Relaxed structures: Fm-3m Co2MnAl(100) on R-3m Sb(01-15)

6 cells of Co2MnAl(100) on 3 of Sb(01-15), with [01-1] along [12-3-1]; the film is strained by +4.0% and −4.6% in the plane and +0.3% along its normal. The learned potential PET-MAD placed the film on the substrate, for up to three pairs of terminations. DFT then relaxed up to 6 Å on each side of the interface, with the rest of the substrate held and the rest of the film rigid, and the same atoms of each slab alone.

The interface (30 Al, 60 Co, 30 Mn and 36 Sb atoms), relaxed in r2SCAN+rVV10:
156
Lattice="2.1648 7.3031 0 -12.989 0 0 0 0 38.4" pbc="T T F"
Sb -8.657 3.276 6.863
Sb -4.328 3.276 6.863
Sb 0.002 3.276 6.863
Sb -10.822 1.497 7.573
Sb -6.493 1.497 7.573
Sb -2.163 1.497 7.573
Sb -10.829 6.329 8.684
Sb -6.499 6.329 8.684
Sb -2.17 6.329 8.684
Sb -8.663 4.556 9.425
Sb -4.333 4.556 9.425
Sb -0.004 4.556 9.425
Sb -10.831 2.176 10.443
Sb -6.501 2.176 10.443
Sb -2.171 2.176 10.443
Sb -8.665 0.389 11.223
Sb -4.335 0.389 11.223
Sb -0.006 0.389 11.223
Sb -4.277 5.268 12.446
Sb -8.625 5.352 12.531
Sb 0.05 5.318 12.617
Sb -10.781 3.56 13.244
Sb -2.128 3.525 13.308
Sb -6.462 3.577 13.265
Sb -8.565 1.319 14.319
Sb -0.052 1.356 14.441
Sb -4.268 1.162 14.471
Sb -4.337 6.655 14.919
Sb -8.646 6.897 15.002
Sb 0.135 6.747 15.293
Sb -9.882 4.498 17.024
Sb -8.187 1.756 17.226
Sb 0.421 3.046 17.184
Sb -3.296 4.364 17.189
Sb -6.878 5.55 17.217
Sb -4.414 0.772 17.367
Co 0.035 0.944 18.548
Co -10.382 2.397 18.581
Co 1.131 5.173 18.599
Co -0.112 7.251 18.644
Co -7.877 3.764 18.668
Co -1.365 3.808 18.745
Co -9.185 6.304 18.7
Co -8.988 0.105 18.825
Co -6.342 1.38 18.804
Co -5.19 4.831 18.828
Co -2.673 6.142 18.815
Co -3.929 2.617 18.862
Mn 0.653 3.107 20.11
Al -9.823 4.342 20.115
Al -4.736 6.78 20.149
Mn -8.373 1.933 20.222
Al -1.898 1.908 20.169
Mn -7.264 5.538 20.218
Al -10.867 0.705 20.273
Mn -4.377 0.702 20.259
Al -5.881 3.139 20.276
Mn -3.268 4.36 20.279
Al -0.778 5.56 20.25
Mn 1.755 6.728 20.308
Co -8.879 0.076 21.632
Co -6.385 1.285 21.645
Co 0.114 1.306 21.631
Co -10.348 2.545 21.623
Co -1.299 3.707 21.636
Co 1.211 4.9 21.64
Co -5.279 4.97 21.65
Co -9.246 6.132 21.637
Co -2.397 0.086 21.655
Co -3.833 2.52 21.663
Co -7.855 3.743 21.654
Co -2.76 6.183 21.664
Mn -10.878 0.688 23.067
Al -4.387 0.693 23.094
Al -8.359 1.903 23.082
Mn -1.854 1.904 23.081
Mn -5.834 3.126 23.076
Al 0.667 3.111 23.089
Mn -9.804 4.337 23.085
Al -3.296 4.342 23.088
Mn -0.772 5.548 23.077
Al -7.265 5.558 23.083
Mn -4.746 6.775 23.086
Al 1.754 6.763 23.079
Co -8.895 0.078 24.515
Co -2.4 0.078 24.515
Co -6.369 1.295 24.515
Co 0.126 1.295 24.515
Co -10.338 2.512 24.515
Co -3.843 2.512 24.515
Co -7.812 3.729 24.515
Co -1.318 3.729 24.515
Co -5.287 4.946 24.515
Co 1.208 4.946 24.515
Co -9.255 6.164 24.515
Co -2.761 6.164 24.515
Al -10.879 0.686 25.931
Mn -4.385 0.686 25.931
Mn -8.353 1.903 25.931
Al -1.859 1.903 25.931
Al -5.828 3.121 25.931
Mn 0.667 3.121 25.931
Al -9.797 4.338 25.931
Mn -3.302 4.338 25.931
Mn -7.271 5.555 25.931
Al -0.777 5.555 25.931
Al -4.745 6.772 25.931
Mn 1.749 6.772 25.931
Co -8.895 0.078 27.347
Co -2.4 0.078 27.347
Co -6.369 1.295 27.347
Co 0.126 1.295 27.347
Co -10.338 2.512 27.347
Co -3.843 2.512 27.347
Co -7.812 3.729 27.347
Co -1.318 3.729 27.347
Co -5.287 4.946 27.347
Co 1.208 4.946 27.347
Co -9.255 6.164 27.347
Co -2.761 6.164 27.347
Mn -10.879 0.686 28.763
Al -4.385 0.686 28.763
Al -8.353 1.903 28.763
Mn -1.859 1.903 28.763
Mn -5.828 3.121 28.763
Al 0.667 3.121 28.763
Mn -9.797 4.338 28.763
Al -3.302 4.338 28.763
Al -7.271 5.555 28.763
Mn -0.777 5.555 28.763
Mn -4.745 6.772 28.763
Al 1.749 6.772 28.763
Co -8.895 0.078 30.179
Co -2.4 0.078 30.179
Co -6.369 1.295 30.179
Co 0.126 1.295 30.179
Co -10.338 2.512 30.179
Co -3.843 2.512 30.179
Co -7.812 3.729 30.179
Co -1.318 3.729 30.179
Co -5.287 4.946 30.179
Co 1.208 4.946 30.179
Co -9.255 6.164 30.179
Co -2.761 6.164 30.179
Al -10.879 0.686 31.595
Mn -4.385 0.686 31.595
Mn -8.353 1.903 31.595
Al -1.859 1.903 31.595
Al -5.828 3.121 31.595
Mn 0.667 3.121 31.595
Al -9.797 4.338 31.595
Mn -3.302 4.338 31.595
Mn -7.271 5.555 31.595
Al -0.777 5.555 31.595
Al -4.745 6.772 31.595
Mn 1.749 6.772 31.595

The strained slab of Fm-3m Co2MnAl(100) alone (30 Al, 60 Co and 30 Mn atoms), relaxed in r2SCAN+rVV10:
120
Lattice="2.1648 7.3031 0 -12.989 0 0 0 0 25.92" pbc="T T F"
Co -8.799 0.035 6.364
Co -2.305 0.035 6.379
Co -6.274 1.253 6.379
Co 0.221 1.252 6.364
Co -10.243 2.47 6.379
Co -3.748 2.47 6.364
Co -7.717 3.687 6.364
Co -1.222 3.687 6.379
Co -5.191 4.904 6.379
Co 1.303 4.904 6.364
Co -9.16 6.121 6.379
Co -2.666 6.121 6.364
Al -10.784 0.644 7.96
Mn -4.289 0.644 7.962
Mn -8.258 1.861 7.962
Al -1.763 1.861 7.96
Al -5.732 3.078 7.96
Mn 0.762 3.078 7.962
Al -9.701 4.295 7.96
Mn -3.207 4.295 7.962
Mn -7.175 5.513 7.962
Al -0.681 5.513 7.96
Al -4.65 6.73 7.96
Mn 1.845 6.73 7.962
Co -8.799 0.035 9.393
Co -2.305 0.035 9.399
Co -6.274 1.252 9.399
Co 0.221 1.252 9.393
Co -10.243 2.47 9.399
Co -3.748 2.47 9.393
Co -7.717 3.687 9.393
Co -1.222 3.687 9.399
Co -5.191 4.904 9.399
Co 1.303 4.904 9.393
Co -9.16 6.121 9.399
Co -2.665 6.121 9.393
Mn -10.784 0.644 10.816
Al -4.289 0.644 10.826
Al -8.258 1.861 10.826
Mn -1.764 1.861 10.816
Mn -5.732 3.078 10.816
Al 0.762 3.078 10.826
Mn -9.701 4.295 10.816
Al -3.207 4.295 10.826
Al -7.176 5.513 10.826
Mn -0.681 5.513 10.816
Mn -4.65 6.73 10.816
Al 1.845 6.73 10.826
Co -8.799 0.035 12.252
Co -2.305 0.035 12.252
Co -6.274 1.252 12.252
Co 0.221 1.252 12.252
Co -10.242 2.47 12.252
Co -3.748 2.47 12.252
Co -7.717 3.687 12.252
Co -1.222 3.687 12.252
Co -5.191 4.904 12.252
Co 1.303 4.904 12.252
Co -9.16 6.121 12.252
Co -2.666 6.121 12.252
Al -10.784 0.644 13.668
Mn -4.289 0.644 13.668
Mn -8.258 1.861 13.668
Al -1.764 1.861 13.668
Al -5.732 3.078 13.668
Mn 0.762 3.078 13.668
Al -9.701 4.295 13.668
Mn -3.207 4.295 13.668
Mn -7.176 5.513 13.668
Al -0.681 5.513 13.668
Al -4.65 6.73 13.668
Mn 1.845 6.73 13.668
Co -8.799 0.035 15.084
Co -2.305 0.035 15.084
Co -6.274 1.252 15.084
Co 0.221 1.252 15.084
Co -10.242 2.47 15.084
Co -3.748 2.47 15.084
Co -7.717 3.687 15.084
Co -1.222 3.687 15.084
Co -5.191 4.904 15.084
Co 1.303 4.904 15.084
Co -9.16 6.121 15.084
Co -2.666 6.121 15.084
Mn -10.784 0.644 16.5
Al -4.289 0.644 16.5
Al -8.258 1.861 16.5
Mn -1.764 1.861 16.5
Mn -5.732 3.078 16.5
Al 0.762 3.078 16.5
Mn -9.701 4.295 16.5
Al -3.207 4.295 16.5
Al -7.176 5.513 16.5
Mn -0.681 5.513 16.5
Mn -4.65 6.73 16.5
Al 1.845 6.73 16.5
Co -8.799 0.035 17.916
Co -2.305 0.035 17.916
Co -6.274 1.252 17.916
Co 0.221 1.252 17.916
Co -10.242 2.47 17.916
Co -3.748 2.47 17.916
Co -7.717 3.687 17.916
Co -1.222 3.687 17.916
Co -5.191 4.904 17.916
Co 1.303 4.904 17.916
Co -9.16 6.121 17.916
Co -2.666 6.121 17.916
Al -10.784 0.644 19.332
Mn -4.289 0.644 19.332
Mn -8.258 1.861 19.332
Al -1.764 1.861 19.332
Al -5.732 3.078 19.332
Mn 0.762 3.078 19.332
Al -9.701 4.295 19.332
Mn -3.207 4.295 19.332
Mn -7.176 5.513 19.332
Al -0.681 5.513 19.332
Al -4.65 6.73 19.332
Mn 1.845 6.73 19.332

The interface (30 Al, 60 Co, 30 Mn and 36 Sb atoms), relaxed in r2SCAN+rVV10:
156
Lattice="2.1648 7.3031 0 -12.989 0 0 0 0 38.4" pbc="T T F"
Sb -8.657 3.276 6.647
Sb -4.328 3.276 6.647
Sb 0.002 3.276 6.647
Sb -10.822 1.497 7.357
Sb -6.493 1.497 7.357
Sb -2.163 1.497 7.357
Sb -10.829 6.329 8.468
Sb -6.499 6.329 8.468
Sb -2.17 6.329 8.468
Sb -8.663 4.556 9.209
Sb -4.333 4.556 9.209
Sb -0.004 4.556 9.209
Sb -10.831 2.176 10.228
Sb -6.501 2.176 10.228
Sb -2.171 2.176 10.228
Sb -8.665 0.389 11.008
Sb -4.335 0.389 11.008
Sb -0.006 0.389 11.008
Sb -4.336 5.268 12.237
Sb -8.662 5.302 12.265
Sb 0.002 5.319 12.291
Sb -10.821 3.542 13.018
Sb -6.501 3.537 13.043
Sb -2.17 3.547 13.006
Sb -4.35 1.388 14.1
Sb -8.72 1.238 14.213
Sb 0.031 1.285 14.191
Sb -4.279 6.783 14.734
Sb -8.702 6.678 14.789
Sb -0.05 6.828 14.789
Sb -12.356 1.701 17.14
Sb -3.349 2.869 17.1
Sb -7.276 4.128 17.126
Sb -11.22 5.352 17.138
Sb -8.365 0.559 17.188
Sb -2.209 6.546 17.221
Al -10.361 1.097 19.037
Mn -3.854 1.098 19.011
Mn -7.814 2.32 19.021
Al -1.344 2.295 19.004
Mn -11.807 3.522 18.983
Al -5.294 3.519 18.994
Al -9.248 4.743 19.006
Mn -2.779 4.714 19.003
Mn -6.736 5.973 18.985
Al -0.217 5.952 19.042
Mn -10.71 7.188 18.996
Al -4.214 7.192 19.054
Co -12.339 1.703 20.448
Co -3.318 2.912 20.44
Co -7.275 4.148 20.426
Co -0.794 4.121 20.448
Co -11.235 5.345 20.429
Co -4.758 5.35 20.444
Co -2.227 6.56 20.435
Co -8.369 0.488 20.454
Co -1.87 0.484 20.46
Co -5.838 1.709 20.463
Co -9.813 2.922 20.455
Co -8.724 6.571 20.454
Mn -10.351 1.094 21.891
Al -3.855 1.086 21.897
Al -7.824 2.316 21.897
Mn -1.332 2.307 21.892
Al -11.795 3.528 21.895
Mn -5.296 3.529 21.89
Mn -9.261 4.744 21.885
Al -2.774 4.741 21.895
Al -6.739 5.963 21.898
Mn -0.244 5.956 21.886
Al -10.71 7.176 21.895
Mn -4.213 7.176 21.89
Co -8.366 0.486 23.318
Co -1.871 0.481 23.312
Co -12.338 1.702 23.318
Co -5.837 1.701 23.311
Co -9.807 2.92 23.309
Co -3.318 2.918 23.315
Co -7.282 4.138 23.313
Co -0.789 4.134 23.309
Co -11.25 5.35 23.312
Co -4.756 5.352 23.31
Co -8.725 6.568 23.312
Co -2.231 6.566 23.313
Al -10.351 1.092 24.749
Mn -3.857 1.092 24.749
Mn -7.825 2.309 24.749
Al -1.331 2.309 24.749
Mn -11.794 3.527 24.749
Al -5.3 3.527 24.749
Al -9.268 4.744 24.749
Mn -2.774 4.744 24.749
Mn -6.743 5.961 24.749
Al -0.248 5.961 24.749
Mn -10.712 7.178 24.749
Al -4.217 7.178 24.749
Co -8.367 0.484 26.165
Co -1.872 0.484 26.165
Co -12.335 1.701 26.165
Co -5.841 1.701 26.165
Co -9.81 2.918 26.165
Co -3.315 2.918 26.165
Co -7.284 4.135 26.165
Co -0.79 4.135 26.165
Co -11.253 5.352 26.165
Co -4.759 5.352 26.165
Co -8.727 6.57 26.165
Co -2.233 6.57 26.165
Mn -10.351 1.092 27.581
Al -3.857 1.092 27.581
Al -7.825 2.309 27.581
Mn -1.331 2.309 27.581
Al -11.794 3.527 27.581
Mn -5.3 3.527 27.581
Mn -9.268 4.744 27.581
Al -2.774 4.744 27.581
Al -6.743 5.961 27.581
Mn -0.248 5.961 27.581
Al -10.712 7.178 27.581
Mn -4.217 7.178 27.581
Co -8.367 0.484 28.997
Co -1.872 0.484 28.997
Co -12.335 1.701 28.997
Co -5.841 1.701 28.997
Co -9.81 2.918 28.997
Co -3.315 2.918 28.997
Co -7.284 4.135 28.997
Co -0.79 4.135 28.997
Co -11.253 5.352 28.997
Co -4.759 5.352 28.997
Co -8.727 6.57 28.997
Co -2.233 6.57 28.997
Al -10.351 1.092 30.413
Mn -3.857 1.092 30.413
Mn -7.825 2.309 30.413
Al -1.331 2.309 30.413
Mn -11.794 3.527 30.413
Al -5.3 3.527 30.413
Al -9.268 4.744 30.413
Mn -2.774 4.744 30.413
Mn -6.743 5.961 30.413
Al -0.248 5.961 30.413
Mn -10.712 7.178 30.413
Al -4.217 7.178 30.413
Co -8.367 0.484 31.829
Co -1.872 0.484 31.829
Co -12.335 1.701 31.829
Co -5.841 1.701 31.829
Co -9.81 2.918 31.829
Co -3.315 2.918 31.829
Co -7.284 4.135 31.829
Co -0.79 4.135 31.829
Co -11.253 5.352 31.829
Co -4.759 5.352 31.829
Co -8.727 6.57 31.829
Co -2.233 6.57 31.829

The strained slab of Fm-3m Co2MnAl(100) alone (30 Al, 60 Co and 30 Mn atoms), relaxed in r2SCAN+rVV10:
120
Lattice="2.1648 7.3031 0 -12.989 0 0 0 0 25.92" pbc="T T F"
Mn -3.869 1.095 6.51
Mn -7.838 2.312 6.51
Mn -11.807 3.53 6.51
Mn -2.787 4.747 6.51
Mn -6.756 5.964 6.51
Mn -10.725 7.181 6.51
Al -10.363 1.095 6.621
Al -1.343 2.312 6.621
Al -5.312 3.53 6.621
Al -9.281 4.747 6.621
Al -0.261 5.964 6.621
Al -4.23 7.181 6.621
Co -8.379 0.487 7.93
Co -1.885 0.487 7.949
Co -12.348 1.704 7.93
Co -5.854 1.704 7.949
Co -9.823 2.921 7.949
Co -3.328 2.921 7.93
Co -7.296 4.138 7.93
Co -0.803 4.138 7.949
Co -11.265 5.355 7.93
Co -4.772 5.355 7.949
Co -8.74 6.573 7.949
Co -2.245 6.572 7.93
Mn -10.364 1.095 9.411
Al -3.869 1.095 9.393
Al -7.838 2.312 9.393
Mn -1.343 2.312 9.411
Al -11.807 3.53 9.393
Mn -5.312 3.53 9.411
Mn -9.281 4.747 9.411
Al -2.787 4.747 9.393
Al -6.756 5.964 9.393
Mn -0.261 5.964 9.411
Al -10.725 7.181 9.393
Mn -4.23 7.181 9.411
Co -8.379 0.487 10.816
Co -1.885 0.487 10.816
Co -12.348 1.704 10.816
Co -5.854 1.704 10.816
Co -9.823 2.921 10.816
Co -3.328 2.921 10.816
Co -7.297 4.138 10.816
Co -0.803 4.138 10.816
Co -11.266 5.355 10.816
Co -4.771 5.355 10.816
Co -8.74 6.573 10.816
Co -2.246 6.573 10.816
Al -10.364 1.095 12.252
Mn -3.869 1.095 12.252
Mn -7.838 2.312 12.252
Al -1.344 2.312 12.252
Mn -11.807 3.53 12.252
Al -5.313 3.53 12.252
Al -9.281 4.747 12.252
Mn -2.787 4.747 12.252
Mn -6.756 5.964 12.252
Al -0.261 5.964 12.252
Mn -10.725 7.181 12.252
Al -4.23 7.181 12.252
Co -8.379 0.487 13.668
Co -1.885 0.487 13.668
Co -12.348 1.704 13.668
Co -5.854 1.704 13.668
Co -9.822 2.921 13.668
Co -3.328 2.921 13.668
Co -7.297 4.138 13.668
Co -0.802 4.138 13.668
Co -11.266 5.355 13.668
Co -4.771 5.355 13.668
Co -8.74 6.573 13.668
Co -2.246 6.573 13.668
Mn -10.364 1.095 15.084
Al -3.869 1.095 15.084
Al -7.838 2.312 15.084
Mn -1.344 2.312 15.084
Al -11.807 3.53 15.084
Mn -5.313 3.53 15.084
Mn -9.281 4.747 15.084
Al -2.787 4.747 15.084
Al -6.756 5.964 15.084
Mn -0.261 5.964 15.084
Al -10.725 7.181 15.084
Mn -4.23 7.181 15.084
Co -8.379 0.487 16.5
Co -1.885 0.487 16.5
Co -12.348 1.704 16.5
Co -5.854 1.704 16.5
Co -9.822 2.921 16.5
Co -3.328 2.921 16.5
Co -7.297 4.138 16.5
Co -0.802 4.138 16.5
Co -11.266 5.355 16.5
Co -4.771 5.355 16.5
Co -8.74 6.573 16.5
Co -2.246 6.573 16.5
Al -10.364 1.095 17.916
Mn -3.869 1.095 17.916
Mn -7.838 2.312 17.916
Al -1.344 2.312 17.916
Mn -11.807 3.53 17.916
Al -5.313 3.53 17.916
Al -9.281 4.747 17.916
Mn -2.787 4.747 17.916
Mn -6.756 5.964 17.916
Al -0.261 5.964 17.916
Mn -10.725 7.181 17.916
Al -4.23 7.181 17.916
Co -8.379 0.487 19.332
Co -1.885 0.487 19.332
Co -12.348 1.704 19.332
Co -5.854 1.704 19.332
Co -9.822 2.921 19.332
Co -3.328 2.921 19.332
Co -7.297 4.138 19.332
Co -0.802 4.138 19.332
Co -11.266 5.355 19.332
Co -4.771 5.355 19.332
Co -8.74 6.573 19.332
Co -2.246 6.573 19.332
